Relaxed structures from a DFT study of these cases:
- tricarbonyl(2,3-dimethylbutadiene)ruthenium adsorbed on a full inhibitor layer of acetylacetone (enol) (bound by Hacac → C5H7O2* + ½ H2; 2.5 per nm²) on bare Ru(0001)
- the reaction Ru(dmbd)(CO)3 → C9H9O3Ru* + H* (by C-H scission; Ru(dmbd)(CO)3 = tricarbonyl(2,3-dimethylbutadiene)ruthenium) at a full inhibitor layer of acetylacetone (enol) (bound by Hacac → C5H7O2* + ½ H2; 2.5 per nm²) on bare Ru(0001)
- the reaction Ru(dmbd)(CO)3 → Ru(dmbd)(CO)2* + CO* (Ru(dmbd)(CO)3 = tricarbonyl(2,3-dimethylbutadiene)ruthenium) at a full inhibitor layer of acetylacetone (enol) (bound by Hacac → C5H7O2* + ½ H2; 2.5 per nm²) on bare Ru(0001)
- tricarbonyl(2,3-dimethylbutadiene)ruthenium adsorbed on a full inhibitor layer of acetylacetone (enol) (bound by Hacac → C5H7O2* + ½ H2; 2.5 per nm²), less one molecule per cell, on bare Ru(0001)
- the reaction Ru(dmbd)(CO)3 → C9H9O3Ru* + H* (by C-H scission; Ru(dmbd)(CO)3 = tricarbonyl(2,3-dimethylbutadiene)ruthenium) at a full inhibitor layer of acetylacetone (enol) (bound by Hacac → C5H7O2* + ½ H2; 2.5 per nm²), less one molecule per cell, on bare Ru(0001)
- the reaction Ru(dmbd)(CO)3 → Ru(dmbd)(CO)3* (between the inhibitors; Ru(dmbd)(CO)3 = tricarbonyl(2,3-dimethylbutadiene)ruthenium) at a full inhibitor layer of acetylacetone (enol) (bound by Hacac → C5H7O2* + ½ H2; 2.5 per nm²), less one molecule per cell, on bare Ru(0001)
- the reaction [C5H7O2]* + Ru(dmbd)(CO)3 → [C5H7O2]Ru(dmbd)(CO)2* + CO (Ru(dmbd)(CO)3 = tricarbonyl(2,3-dimethylbutadiene)ruthenium) at a full inhibitor layer of acetylacetone (enol) (bound by Hacac → C5H7O2* + ½ H2; 2.5 per nm²), less one molecule per cell, on bare Ru(0001)
- the reaction Ru(dmbd)(CO)3 → Ru(dmbd)(CO)2* + CO* (Ru(dmbd)(CO)3 = tricarbonyl(2,3-dimethylbutadiene)ruthenium) at a full inhibitor layer of acetylacetone (enol) (bound by Hacac → C5H7O2* + ½ H2; 2.5 per nm²), less one molecule per cell, on bare Ru(0001)

They can include metastable forms and reference structures, such as a clean host or a free molecule. Learned potentials proposed many of the starting structures, and made any amorphous part.

A slab (C29H38O11Ru101), relaxed in r2SCAN+rVV10 with the first 50 atoms held:
179
Lattice="13.485 0 0 -6.7425 11.6784 0 0 0 30" pbc="T T F"
Ru 0 1.557 6
Ru 2.697 1.557 6
Ru 5.394 1.557 6
Ru 8.091 1.557 6
Ru 10.788 1.557 6
Ru -1.349 3.893 6
Ru 1.348 3.893 6
Ru 4.045 3.893 6
Ru 6.742 3.893 6
Ru 9.439 3.893 6
Ru -2.697 6.229 6
Ru 0 6.229 6
Ru 2.697 6.229 6
Ru 5.394 6.229 6
Ru 8.091 6.229 6
Ru -4.046 8.564 6
Ru -1.349 8.564 6
Ru 1.348 8.564 6
Ru 4.045 8.564 6
Ru 6.742 8.564 6
Ru -5.394 10.9 6
Ru -2.697 10.9 6
Ru 0 10.9 6
Ru 2.697 10.9 6
Ru 5.394 10.9 6
Ru 1.348 0.779 8.126
Ru 4.045 0.779 8.126
Ru 6.742 0.779 8.126
Ru 9.439 0.779 8.126
Ru 12.136 0.779 8.126
Ru 0 3.114 8.126
Ru 2.697 3.114 8.126
Ru 5.394 3.114 8.126
Ru 8.091 3.114 8.126
Ru 10.788 3.114 8.126
Ru -1.349 5.45 8.126
Ru 1.348 5.45 8.126
Ru 4.045 5.45 8.126
Ru 6.742 5.45 8.126
Ru 9.439 5.45 8.126
Ru -2.697 7.786 8.126
Ru 0 7.786 8.126
Ru 2.697 7.786 8.126
Ru 5.394 7.786 8.126
Ru 8.091 7.786 8.126
Ru -4.046 10.121 8.126
Ru -1.349 10.121 8.126
Ru 1.348 10.121 8.126
Ru 4.045 10.121 8.126
Ru 6.742 10.121 8.126
Ru 5.393 1.56 10.244
Ru -1.343 3.895 10.249
Ru 1.355 3.895 10.242
Ru 4.042 3.895 10.24
Ru 2.71 6.223 10.244
Ru 5.397 6.228 10.24
Ru -1.353 8.567 10.248
Ru 1.353 8.571 10.245
Ru 0.012 10.913 10.236
Ru 2.716 10.905 10.223
Ru 2.689 1.546 10.253
Ru 0.001 1.551 10.255
Ru 8.104 1.553 10.259
Ru 10.787 1.552 10.254
Ru 6.749 3.898 10.258
Ru 9.44 3.899 10.256
Ru -2.708 6.229 10.252
Ru 0.009 6.22 10.256
Ru 8.091 6.241 10.261
Ru -4.052 8.553 10.259
Ru 4.043 8.557 10.274
Ru 6.743 8.567 10.284
Ru -5.403 10.903 10.261
Ru -2.703 10.903 10.251
Ru 5.383 10.903 10.256
Ru 1.332 0.797 12.338
Ru 4.032 0.823 12.309
Ru 6.704 0.782 12.284
Ru 12.142 0.771 12.286
Ru -0.011 3.108 12.272
Ru 2.697 3.115 12.262
Ru 5.402 3.115 12.257
Ru 8.091 3.113 12.319
Ru 10.84 3.106 12.277
Ru -1.33 5.433 12.271
Ru 6.747 5.429 12.28
Ru -2.653 7.777 12.301
Ru -0.013 7.791 12.25
Ru 2.67 7.807 12.306
Ru 5.373 7.772 12.33
Ru -4.032 10.117 12.287
Ru -1.343 10.126 12.257
Ru 1.314 10.101 12.306
Ru 4.064 10.131 12.29
Ru 6.684 10.144 12.311
Ru 4.095 5.377 12.446
Ru 9.477 5.426 12.353
Ru 1.305 5.457 12.36
Ru 8.064 7.821 12.429
Ru 9.498 0.806 12.465
O 6.778 0.634 14.374
C 4.797 5.821 14.443
C 2.302 6.241 14.446
O 2.544 7.554 14.407
O -2.777 7.727 14.426
C 8.18 9.001 14.44
O -4.139 9.783 14.449
C 0.804 10.06 14.428
C 1.059 11.463 14.426
H -2.783 11.659 14.433
O 1.482 0.999 14.474
C 3.86 1.076 14.483
C 9.394 1.733 14.462
O 8.294 2.634 14.502
C 3.448 5.355 14.525
C 9.784 5.534 14.523
C 0.972 5.744 14.528
C -3.865 6.951 14.473
O 5.036 7.222 14.535
H -3.389 9.078 14.535
H 6.682 10.606 14.458
C 9.132 0.332 14.565
H 7.496 2.02 14.589
H 11.049 3.154 14.634
H 6.855 5.089 14.582
H 4.101 7.61 14.612
C 8.328 7.594 14.582
H -0.234 9.809 14.66
H -2.703 5.237 14.841
H 0.205 6.47 14.786
H 3.272 4.362 14.925
H 1.532 9.395 14.881
C 2.583 1.442 15.007
H 4.705 1.514 15.007
H 0.827 4.756 14.95
H 8.989 4.954 14.984
H 7.508 7.045 15.023
H 3.157 11.368 14.982
H 5.617 3.968 15.127
C 5.885 5.026 15.103
C 7.028 9.733 15.05
H 11.365 1.534 15.241
C 10.594 2.298 15.154
H 6.189 9.065 15.224
H 0.373 1.796 15.296
O 0.122 2.424 16.044
H 7.364 10.174 15.996
C 2.474 2.308 16.144
H 6.043 5.381 16.13
H -1.828 9.997 16.148
H 10.31 2.646 16.155
H -0.693 8.244 16.152
H 3.381 2.618 16.645
C 1.272 2.768 16.61
H 0.682 7.49 16.971
O 3.181 9.767 17.039
C -0.347 7.831 17.097
C -2.281 10.196 17.119
H -2.586 11.243 17.14
O 6.966 1.671 17.182
H -3.189 9.588 17.19
H -0.964 6.948 17.304
H 0.626 4.613 17.424
C 2.24 10.137 17.584
C 7.172 0.646 17.657
C 1.123 3.698 17.758
H 2.087 3.952 18.192
C -0.457 8.785 18.245
C -1.367 9.88 18.264
H 0.486 3.247 18.522
Ru 0.693 10.665 18.574
H 1.191 7.914 19.313
C 0.398 8.649 19.396
C -1.331 10.713 19.437
H -1.912 11.627 19.391
C 1.587 11.364 20.106
H -0.017 8.736 20.393
H -1.299 10.261 20.421
O 8.833 0.07 21.061

A slab (C29H38O11Ru101), relaxed in r2SCAN+rVV10 with the first 50 atoms held:
179
Lattice="13.485 0 0 -6.7425 11.6784 0 0 0 30" pbc="T T F"
Ru 0 1.557 6
Ru 2.697 1.557 6
Ru 5.394 1.557 6
Ru 8.091 1.557 6
Ru 10.788 1.557 6
Ru -1.349 3.893 6
Ru 1.348 3.893 6
Ru 4.045 3.893 6
Ru 6.742 3.893 6
Ru 9.439 3.893 6
Ru -2.697 6.229 6
Ru 0 6.229 6
Ru 2.697 6.229 6
Ru 5.394 6.229 6
Ru 8.091 6.229 6
Ru -4.046 8.564 6
Ru -1.349 8.564 6
Ru 1.348 8.564 6
Ru 4.045 8.564 6
Ru 6.742 8.564 6
Ru -5.394 10.9 6
Ru -2.697 10.9 6
Ru 0 10.9 6
Ru 2.697 10.9 6
Ru 5.394 10.9 6
Ru 1.348 0.779 8.126
Ru 4.045 0.779 8.126
Ru 6.742 0.779 8.126
Ru 9.439 0.779 8.126
Ru 12.136 0.779 8.126
Ru 0 3.114 8.126
Ru 2.697 3.114 8.126
Ru 5.394 3.114 8.126
Ru 8.091 3.114 8.126
Ru 10.788 3.114 8.126
Ru -1.349 5.45 8.126
Ru 1.348 5.45 8.126
Ru 4.045 5.45 8.126
Ru 6.742 5.45 8.126
Ru 9.439 5.45 8.126
Ru -2.697 7.786 8.126
Ru 0 7.786 8.126
Ru 2.697 7.786 8.126
Ru 5.394 7.786 8.126
Ru 8.091 7.786 8.126
Ru -4.046 10.121 8.126
Ru -1.349 10.121 8.126
Ru 1.348 10.121 8.126
Ru 4.045 10.121 8.126
Ru 6.742 10.121 8.126
Ru -0.001 1.553 10.25
Ru 2.682 1.556 10.239
Ru 5.399 1.561 10.238
Ru 1.358 3.895 10.247
Ru 2.709 6.219 10.247
Ru 5.397 6.227 10.24
Ru -1.349 8.566 10.25
Ru 1.352 8.571 10.244
Ru -2.699 10.889 10.241
Ru 0.013 10.911 10.235
Ru 2.716 10.905 10.225
Ru 8.103 1.552 10.26
Ru 10.785 1.551 10.255
Ru -1.343 3.892 10.253
Ru 4.032 3.899 10.252
Ru 6.749 3.897 10.256
Ru 9.442 3.898 10.257
Ru -2.707 6.228 10.252
Ru 0.011 6.216 10.259
Ru 8.093 6.241 10.262
Ru -4.051 8.553 10.256
Ru 4.043 8.557 10.27
Ru 6.744 8.564 10.28
Ru -5.402 10.902 10.259
Ru 5.382 10.901 10.252
Ru 5.412 3.123 12.25
Ru 1.31 0.783 12.326
Ru 4.039 0.79 12.274
Ru 6.702 0.783 12.283
Ru 12.139 0.771 12.283
Ru 2.73 3.044 12.335
Ru -0.01 3.104 12.274
Ru 8.091 3.116 12.315
Ru 10.846 3.104 12.281
Ru -1.328 5.432 12.273
Ru 6.749 5.43 12.28
Ru -2.65 7.781 12.3
Ru -0.007 7.781 12.253
Ru 2.672 7.81 12.301
Ru 5.373 7.776 12.324
Ru -4.026 10.12 12.286
Ru -1.345 10.132 12.258
Ru 1.31 10.106 12.303
Ru 4.062 10.134 12.287
Ru 6.683 10.139 12.308
Ru 9.479 5.428 12.354
Ru 1.31 5.456 12.363
Ru 8.069 7.816 12.419
Ru 9.489 0.809 12.471
Ru 4.096 5.39 12.452
H 4.007 0.837 14.133
C 3.575 1.919 14.178
O 6.735 0.666 14.388
C 4.824 5.882 14.444
O 2.556 7.598 14.404
O -2.771 7.744 14.42
C 8.194 9.031 14.438
O -4.131 9.813 14.448
C 0.767 10.088 14.415
H 6.635 10.589 14.405
C 1.015 11.494 14.432
O 1.432 0.948 14.451
C 9.361 1.755 14.463
O 8.265 2.659 14.485
C 3.482 5.412 14.535
C 9.78 5.555 14.523
C 1.003 5.771 14.54
C 2.327 6.285 14.453
C -3.862 6.974 14.469
O 5.049 7.286 14.515
H -3.379 9.117 14.534
C 9.092 0.358 14.573
H 7.463 2.05 14.582
H 11.003 3.184 14.623
H 6.887 5.157 14.571
C 8.335 7.624 14.575
H 4.11 7.666 14.596
H -0.271 9.83 14.635
H 4.325 2.49 14.729
H -2.708 5.259 14.844
H 0.232 6.493 14.802
C 2.326 1.786 14.889
H 3.309 4.423 14.931
H 1.492 9.426 14.877
H 0.881 4.787 14.985
H 8.985 4.98 14.988
H 7.513 7.082 15.02
C 7.028 9.755 15.03
H 3.111 11.392 14.998
C 5.928 5.116 15.113
C 10.554 2.331 15.155
H 5.672 4.059 15.195
H 6.214 9.07 15.245
H 11.328 1.576 15.261
H 0.288 1.113 15.531
H 7.361 10.253 15.948
H -1.836 10.515 16.007
C 2.068 2.481 16.112
H 10.258 2.692 16.148
H 6.105 5.516 16.119
H -1.004 8.557 16.134
O -0.059 1.507 16.39
H 2.832 3.125 16.525
C 0.899 2.325 16.806
H 4.232 0.158 16.958
H 0.329 7.76 16.986
H -3.29 10.26 16.973
C -2.318 10.762 16.953
O 7.167 1.957 17.149
C -0.677 8.169 17.095
O 3.04 9.788 17.099
H -1.342 7.334 17.344
C 7.276 0.919 17.626
C 2.122 10.238 17.622
H -0.319 3.639 17.931
C 0.581 3.033 18.071
C -0.73 9.173 18.204
C -1.51 10.365 18.151
H 1.399 3.676 18.385
Ru 0.602 10.929 18.557
H 0.358 2.311 18.86
H 4.828 0.506 19.224
C -1.443 11.212 19.314
H 0.76 8.158 19.373
C 0.05 8.978 19.399
C 1.503 11.545 20.122
H -1.515 10.779 20.304
H -0.4 9.136 20.372
O 8.742 0.205 21.097

A slab (C20H28O8Ru100), relaxed in r2SCAN+rVV10 with the first 50 atoms held:
156
Lattice="13.485 0 0 -6.7425 11.6784 0 0 0 27.5" pbc="T T F"
Ru 0 1.557 6
Ru 2.697 1.557 6
Ru 5.394 1.557 6
Ru 8.091 1.557 6
Ru 10.788 1.557 6
Ru -1.349 3.893 6
Ru 1.348 3.893 6
Ru 4.045 3.893 6
Ru 6.742 3.893 6
Ru 9.439 3.893 6
Ru -2.697 6.229 6
Ru 0 6.229 6
Ru 2.697 6.229 6
Ru 5.394 6.229 6
Ru 8.091 6.229 6
Ru -4.046 8.564 6
Ru -1.349 8.564 6
Ru 1.348 8.564 6
Ru 4.045 8.564 6
Ru 6.742 8.564 6
Ru -5.394 10.9 6
Ru -2.697 10.9 6
Ru 0 10.9 6
Ru 2.697 10.9 6
Ru 5.394 10.9 6
Ru 1.348 0.779 8.126
Ru 4.045 0.779 8.126
Ru 6.742 0.779 8.126
Ru 9.439 0.779 8.126
Ru 12.136 0.779 8.126
Ru 0 3.114 8.126
Ru 2.697 3.114 8.126
Ru 5.394 3.114 8.126
Ru 8.091 3.114 8.126
Ru 10.788 3.114 8.126
Ru -1.349 5.45 8.126
Ru 1.348 5.45 8.126
Ru 4.045 5.45 8.126
Ru 6.742 5.45 8.126
Ru 9.439 5.45 8.126
Ru -2.697 7.786 8.126
Ru 0 7.786 8.126
Ru 2.697 7.786 8.126
Ru 5.394 7.786 8.126
Ru 8.091 7.786 8.126
Ru -4.046 10.121 8.126
Ru -1.349 10.121 8.126
Ru 1.348 10.121 8.126
Ru 4.045 10.121 8.126
Ru 6.742 10.121 8.126
Ru -0.001 1.554 10.249
Ru 2.682 1.556 10.238
Ru 5.399 1.561 10.237
Ru 1.358 3.896 10.247
Ru 2.709 6.22 10.247
Ru 5.397 6.226 10.239
Ru -1.348 8.566 10.25
Ru 1.352 8.574 10.247
Ru -2.7 10.89 10.242
Ru 0.015 10.911 10.238
Ru 2.714 10.903 10.225
Ru 10.785 1.55 10.254
Ru 8.103 1.552 10.261
Ru -1.343 3.891 10.253
Ru 4.032 3.899 10.251
Ru 6.75 3.897 10.257
Ru 9.441 3.897 10.257
Ru -2.707 6.227 10.25
Ru 0.012 6.216 10.259
Ru 8.093 6.241 10.261
Ru -4.051 8.554 10.257
Ru 4.044 8.558 10.269
Ru 6.745 8.564 10.279
Ru -5.401 10.901 10.259
Ru 5.382 10.901 10.252
Ru 5.412 3.123 12.249
Ru 1.309 0.782 12.324
Ru 4.036 0.792 12.272
Ru 6.7 0.784 12.283
Ru 12.139 0.771 12.282
Ru 2.729 3.045 12.334
Ru -0.01 3.104 12.274
Ru 8.091 3.115 12.32
Ru 10.844 3.102 12.279
Ru -1.327 5.43 12.272
Ru 6.751 5.43 12.279
Ru -2.65 7.777 12.297
Ru -0.006 7.78 12.253
Ru 2.675 7.814 12.3
Ru 5.378 7.777 12.322
Ru -4.024 10.119 12.29
Ru -1.346 10.132 12.258
Ru 1.303 10.106 12.316
Ru 4.064 10.134 12.287
Ru 6.683 10.139 12.306
Ru 9.48 5.426 12.352
Ru 1.311 5.46 12.363
Ru 8.074 7.818 12.418
Ru 9.487 0.808 12.475
Ru 4.098 5.391 12.452
H 3.992 0.846 14.136
C 3.564 1.928 14.175
O 6.724 0.662 14.39
O 1.424 0.952 14.447
C 4.833 5.884 14.438
O 2.579 7.611 14.403
O -2.749 7.73 14.415
C 8.227 9.03 14.45
C 0.726 10.072 14.44
H 6.673 10.588 14.41
C 0.992 11.473 14.442
C 9.353 1.725 14.464
O 8.259 2.633 14.504
C 3.488 5.419 14.533
C 9.791 5.545 14.519
C 1.012 5.797 14.541
C 2.339 6.298 14.453
C -3.842 6.965 14.465
O 5.062 7.288 14.512
H -3.346 9.11 14.541
O -4.097 9.808 14.459
C 9.077 0.326 14.568
H 7.455 2.015 14.57
H 10.994 3.15 14.624
H 6.895 5.158 14.57
C 8.357 7.621 14.573
H 4.119 7.665 14.583
H 4.311 2.501 14.727
H -0.312 9.815 14.679
H -2.698 5.241 14.837
H 0.248 6.527 14.807
C 2.312 1.8 14.881
H 3.312 4.431 14.931
H 1.458 9.409 14.89
H 0.882 4.815 14.986
H 8.993 4.975 14.985
H 7.534 7.083 15.018
C 7.06 9.754 15.036
H 3.09 11.356 14.998
C 5.934 5.117 15.109
H 11.327 1.536 15.239
C 10.552 2.293 15.153
H 5.675 4.061 15.184
H 6.246 9.066 15.242
H 0.279 1.117 15.519
H 7.388 10.248 15.958
C 2.041 2.508 16.092
H 6.107 5.515 16.117
H 10.271 2.642 16.154
O -0.076 1.512 16.376
H 2.798 3.16 16.504
C 0.872 2.347 16.784
H -0.358 3.665 17.893
C 0.543 3.064 18.041
H 1.357 3.713 18.354
H 0.322 2.346 18.834

A slab (C29H38O11Ru101), relaxed in r2SCAN+rVV10 with the first 50 atoms held:
179
Lattice="13.485 0 0 -6.7425 11.6784 0 0 0 30" pbc="T T F"
Ru 0 1.557 6
Ru 2.697 1.557 6
Ru 5.394 1.557 6
Ru 8.091 1.557 6
Ru 10.788 1.557 6
Ru -1.349 3.893 6
Ru 1.348 3.893 6
Ru 4.045 3.893 6
Ru 6.742 3.893 6
Ru 9.439 3.893 6
Ru -2.697 6.229 6
Ru 0 6.229 6
Ru 2.697 6.229 6
Ru 5.394 6.229 6
Ru 8.091 6.229 6
Ru -4.046 8.564 6
Ru -1.349 8.564 6
Ru 1.348 8.564 6
Ru 4.045 8.564 6
Ru 6.742 8.564 6
Ru -5.394 10.9 6
Ru -2.697 10.9 6
Ru 0 10.9 6
Ru 2.697 10.9 6
Ru 5.394 10.9 6
Ru 1.348 0.779 8.126
Ru 4.045 0.779 8.126
Ru 6.742 0.779 8.126
Ru 9.439 0.779 8.126
Ru 12.136 0.779 8.126
Ru 0 3.114 8.126
Ru 2.697 3.114 8.126
Ru 5.394 3.114 8.126
Ru 8.091 3.114 8.126
Ru 10.788 3.114 8.126
Ru -1.349 5.45 8.126
Ru 1.348 5.45 8.126
Ru 4.045 5.45 8.126
Ru 6.742 5.45 8.126
Ru 9.439 5.45 8.126
Ru -2.697 7.786 8.126
Ru 0 7.786 8.126
Ru 2.697 7.786 8.126
Ru 5.394 7.786 8.126
Ru 8.091 7.786 8.126
Ru -4.046 10.121 8.126
Ru -1.349 10.121 8.126
Ru 1.348 10.121 8.126
Ru 4.045 10.121 8.126
Ru 6.742 10.121 8.126
Ru 5.404 1.547 10.242
Ru -0.002 1.553 10.244
Ru 2.69 1.556 10.24
Ru 8.094 1.552 10.247
Ru 1.35 3.888 10.228
Ru 4.048 3.898 10.242
Ru 6.743 3.898 10.25
Ru 9.451 3.883 10.241
Ru -2.68 6.242 10.247
Ru 5.398 6.227 10.242
Ru 8.09 6.218 10.233
Ru 6.743 8.573 10.213
Ru -2.709 10.89 10.249
Ru 0.011 10.896 10.246
Ru 2.695 10.913 10.242
Ru 5.378 10.903 10.208
Ru 10.79 1.561 10.253
Ru -1.34 3.906 10.269
Ru -0.024 6.246 10.264
Ru 2.708 6.236 10.257
Ru -1.344 8.535 10.266
Ru -4.032 8.566 10.261
Ru 1.349 8.555 10.3
Ru 4.032 8.57 10.252
Ru -5.399 10.909 10.256
Ru 12.165 0.741 12.259
Ru 1.317 0.816 12.337
Ru 4.036 0.798 12.26
Ru 6.738 0.773 12.298
Ru 0.008 3.096 12.268
Ru 2.745 3.07 12.302
Ru 5.403 3.124 12.262
Ru 8.088 3.119 12.285
Ru 10.847 3.087 12.316
Ru 1.392 5.398 12.264
Ru 4.067 5.439 12.314
Ru 9.412 5.419 12.274
Ru 6.77 5.466 12.35
Ru 5.429 7.822 12.283
Ru 8.057 7.772 12.263
Ru -4.102 10.102 12.334
Ru 1.363 10.111 12.32
Ru 4.074 10.129 12.264
Ru -1.376 10.174 12.287
Ru 6.742 10.155 12.319
Ru 9.502 0.787 12.378
Ru 2.754 7.765 12.368
Ru -1.342 5.416 12.466
Ru -2.745 7.799 12.476
Ru 0.034 7.797 12.471
C 0.151 6.136 13.865
C -1.551 8.835 13.917
C -2.871 6.075 13.956
H 3.995 0.878 14.14
C 3.663 1.989 14.135
C 6.88 8.257 14.057
H 5.75 8.099 14.169
H 11.219 3.453 14.267
C 7.219 9.682 14.322
O 6.961 0.709 14.413
O 1.426 1.259 14.442
C 9.465 2.042 14.406
O 8.293 2.794 14.45
O 1.053 5.414 14.356
O 9.683 5.378 14.378
O -1.645 9.996 14.386
C 1.329 11.649 14.435
C 9.348 0.637 14.539
H 7.554 2.072 14.547
H 2.895 4.849 14.485
C 3.866 5.338 14.462
C 7.013 5.794 14.489
O -4.826 9.849 14.479
C 1.303 10.225 14.467
O 3.03 7.576 14.565
H 4.46 2.528 14.655
H 5.968 5.764 14.752
Ru -1.385 7.044 14.763
C 7.522 7.146 14.796
H 2.243 9.81 14.793
C 2.411 1.997 14.863
C 10.669 2.736 14.938
H -4.534 9.023 14.944
H 0.424 9.763 14.88
H 10.18 0.083 14.957
H 4.582 4.702 14.979
H 7.568 5.019 15.007
C 3.737 6.633 15.095
H 11.404 2.006 15.266
H 5.416 10.198 15.353
H 0.296 1.641 15.529
C 6.493 10.328 15.469
H 6.717 11.388 15.528
O 8.403 7.423 15.625
H 3.139 8.683 15.721
H 10.367 3.383 15.765
C 2.279 2.693 16.104
H -0.777 4.598 16.099
O 0.037 2.04 16.411
C -1.285 5.522 16.357
C 4.388 6.874 16.352
H -2.943 8.878 16.355
H 6.804 9.856 16.412
H 3.139 3.214 16.499
C -2.49 7.902 16.486
O 3.488 9.025 16.6
H -2.29 5.407 16.747
H 1.395 5.554 16.666
H 1.574 7.307 16.695
C 1.134 2.65 16.849
H 4.999 6.089 16.771
C -0.464 6.621 16.755
H -3.173 7.129 16.805
C -1.112 7.891 16.829
H -0.852 10.014 16.772
C 0.989 6.475 17.077
C 4.252 8.039 17.053
H 0.66 9.136 17.066
C -0.411 9.142 17.257
C 0.991 3.226 18.208
H 0.136 3.905 18.238
H 1.112 6.454 18.167
H -0.554 9.261 18.337
H 5.449 9.253 18.304
C 4.892 8.315 18.361
H 1.89 3.758 18.512
H 5.563 7.511 18.652
H 0.79 2.42 18.919
H 4.122 8.446 19.127

A slab (C29H38O11Ru101), relaxed in r2SCAN+rVV10 with the first 50 atoms held:
179
Lattice="13.485 0 0 -6.7425 11.6784 0 0 0 30" pbc="T T F"
Ru 0 1.557 6
Ru 2.697 1.557 6
Ru 5.394 1.557 6
Ru 8.091 1.557 6
Ru 10.788 1.557 6
Ru -1.349 3.893 6
Ru 1.348 3.893 6
Ru 4.045 3.893 6
Ru 6.742 3.893 6
Ru 9.439 3.893 6
Ru -2.697 6.229 6
Ru 0 6.229 6
Ru 2.697 6.229 6
Ru 5.394 6.229 6
Ru 8.091 6.229 6
Ru -4.046 8.564 6
Ru -1.349 8.564 6
Ru 1.348 8.564 6
Ru 4.045 8.564 6
Ru 6.742 8.564 6
Ru -5.394 10.9 6
Ru -2.697 10.9 6
Ru 0 10.9 6
Ru 2.697 10.9 6
Ru 5.394 10.9 6
Ru 1.348 0.779 8.126
Ru 4.045 0.779 8.126
Ru 6.742 0.779 8.126
Ru 9.439 0.779 8.126
Ru 12.136 0.779 8.126
Ru 0 3.114 8.126
Ru 2.697 3.114 8.126
Ru 5.394 3.114 8.126
Ru 8.091 3.114 8.126
Ru 10.788 3.114 8.126
Ru -1.349 5.45 8.126
Ru 1.348 5.45 8.126
Ru 4.045 5.45 8.126
Ru 6.742 5.45 8.126
Ru 9.439 5.45 8.126
Ru -2.697 7.786 8.126
Ru 0 7.786 8.126
Ru 2.697 7.786 8.126
Ru 5.394 7.786 8.126
Ru 8.091 7.786 8.126
Ru -4.046 10.121 8.126
Ru -1.349 10.121 8.126
Ru 1.348 10.121 8.126
Ru 4.045 10.121 8.126
Ru 6.742 10.121 8.126
Ru 5.403 1.547 10.243
Ru -0.004 1.554 10.247
Ru 2.686 1.552 10.239
Ru 1.35 3.88 10.221
Ru 4.046 3.898 10.24
Ru 9.447 3.884 10.239
Ru -2.681 6.241 10.235
Ru -0.023 6.236 10.243
Ru 2.709 6.234 10.249
Ru 5.397 6.222 10.239
Ru 8.094 6.222 10.243
Ru 4.029 8.579 10.247
Ru 6.746 8.57 10.206
Ru -5.39 10.915 10.235
Ru 0.016 10.905 10.206
Ru 2.698 10.912 10.236
Ru 5.371 10.907 10.21
Ru 8.098 1.548 10.254
Ru 10.785 1.559 10.255
Ru -1.34 3.913 10.271
Ru 6.745 3.899 10.254
Ru -1.353 8.543 10.276
Ru -4.035 8.574 10.282
Ru 1.351 8.568 10.287
Ru -2.708 10.879 10.266
Ru 1.383 5.396 12.247
Ru 1.313 0.82 12.338
Ru 4.039 0.805 12.27
Ru 6.712 0.768 12.283
Ru 12.15 0.757 12.265
Ru -0.006 3.097 12.271
Ru 2.747 3.065 12.301
Ru 5.394 3.125 12.26
Ru 8.095 3.113 12.293
Ru 10.836 3.097 12.284
Ru 4.067 5.444 12.313
Ru 9.423 5.426 12.284
Ru 5.419 7.819 12.264
Ru 8.035 7.781 12.281
Ru -1.343 10.108 12.308
Ru 1.309 10.099 12.339
Ru 4.047 10.135 12.27
Ru 6.722 10.152 12.278
Ru 9.491 0.813 12.449
Ru 6.773 5.471 12.353
Ru 0.041 7.768 12.381
Ru 2.746 7.776 12.356
Ru -1.34 5.431 12.466
Ru -2.7 7.803 12.537
Ru -4.1 10.092 12.474
C -2.568 9.471 13.795
C 0.175 6.279 13.865
C -2.831 6.116 13.966
H 3.988 0.905 14.147
C 3.644 2.014 14.131
C 6.757 8.294 14.061
H 5.645 8.06 14.164
O 1.089 5.551 14.321
C 7.017 9.734 14.31
O 6.808 0.717 14.388
C 9.403 1.86 14.445
O 9.768 5.368 14.405
O 1.411 1.267 14.45
O 8.288 2.725 14.466
H 11.041 3.328 14.521
H 2.91 4.89 14.474
C 3.877 5.39 14.471
C 7.048 5.837 14.483
O 3.025 7.624 14.528
O -5.071 9.966 14.543
C 0.891 10.161 14.484
C 1.109 11.57 14.455
C 9.173 0.462 14.58
H 7.499 2.086 14.554
H 4.436 2.563 14.651
H 6.013 5.744 14.779
Ru -1.37 7.076 14.818
C 7.492 7.221 14.758
H -0.113 9.881 14.786
C 2.391 2.012 14.863
H 1.666 9.559 14.934
O -2.395 9.811 14.943
H 4.588 4.763 15.007
H 7.665 5.103 14.99
H -4.759 9.145 15.027
H 3.207 11.525 15.021
C 10.608 2.479 15.078
C 3.732 6.691 15.083
H 11.386 1.731 15.209
H 5.117 10.209 15.164
C 6.172 10.418 15.346
H 6.318 11.494 15.314
H 0.307 1.593 15.587
O 8.397 7.543 15.554
H 3.121 8.755 15.625
H -0.453 4.613 15.778
C 2.263 2.722 16.097
H 10.324 2.893 16.053
C -1.08 5.419 16.141
C 4.357 6.97 16.344
H 6.434 10.06 16.351
O 0.053 1.997 16.467
H 3.117 3.269 16.47
H -2.057 5.102 16.489
O 3.414 9.112 16.522
H 1.555 5.706 16.633
C -0.416 6.546 16.728
C -2.612 7.544 16.663
H 1.531 7.467 16.746
H -3.218 8.437 16.66
H 4.967 6.201 16.796
H -3.162 6.626 16.805
C 1.134 2.66 16.865
C -1.25 7.679 16.981
C 4.174 8.144 17.02
C 1.038 6.555 17.075
H 0.318 9.181 17.102
H -1.338 9.803 17.209
C -0.685 8.975 17.477
C 0.991 3.282 18.204
H 0.163 3.995 18.192
H 1.15 6.499 18.164
H 5.304 9.384 18.31
C 4.749 8.445 18.352
H 1.902 3.791 18.506
H -0.621 8.933 18.571
H 5.408 7.649 18.689
H 0.742 2.511 18.936
H 3.943 8.584 19.077
